Relaxed point defects in ScZrC (Pmmn)

Each is one defect in a periodic cell, named by the atoms that it adds and removes. Nearby atoms may have rearranged, and its site needn't be the most stable one. Unless it was free, the lattice is the bulk crystal's, which may come from another functional.

O in place of one C atom (C15OSc16Zr16), relaxed in r2SCAN:
48
Lattice="-6.6832 0 6.6758 0 -9.3765 -6.6758 13.3664 -18.753 -13.3516" pbc="T T T"
Zr 12.538 -24.611 -17.421
C 10.89 -24.61 -15.806
Sc 9.204 -24.61 -14.28
Sc 7.524 -22.292 -12.428
Sc 7.524 -17.579 -12.417
Sc 10.872 -17.551 -12.415
C 5.864 -22.277 -10.865
C 5.85 -17.576 -10.871
C 9.198 -17.576 -10.872
Zr 5.85 -19.92 -10.739
Zr 9.198 -19.92 -10.739
Zr 5.836 -15.234 -10.728
Zr 9.212 -15.234 -10.728
Zr 4.188 -22.266 -9.288
Zr 4.176 -17.578 -9.288
Zr 7.524 -17.577 -9.295
C 4.182 -19.922 -9.157
C 7.524 -19.939 -9.161
C 4.158 -15.234 -9.131
C 7.524 -15.234 -9.149
Sc 2.515 -19.923 -7.603
Sc 5.85 -19.922 -7.603
Sc 2.501 -15.234 -7.621
Sc 5.844 -15.234 -7.605
Sc 0.841 -8.176 -5.753
Sc 0.841 -12.889 -5.741
Sc 4.188 -12.917 -5.739
Sc 4.176 -8.175 -5.739
C -0.834 -12.892 -4.196
C 2.515 -12.892 -4.196
C -0.82 -8.191 -4.189
C 2.501 -8.191 -4.189
Zr -0.833 -10.548 -4.063
Zr 2.515 -10.548 -4.063
Zr 2.51 -5.857 -4.069
Zr -2.507 -12.89 -2.612
Zr 0.841 -12.891 -2.619
Zr -2.495 -8.201 -2.612
Zr 0.841 -8.239 -2.632
C -2.501 -10.546 -2.481
C 0.841 -10.529 -2.486
O 0.841 -5.857 -2.428
Sc -4.169 -10.545 -0.928
Sc -0.833 -10.546 -0.927
Sc -0.82 -5.857 -0.945
Sc -2.507 -3.54 0.937
C -4.182 -3.523 2.487
Zr -5.843 -3.476 4.044
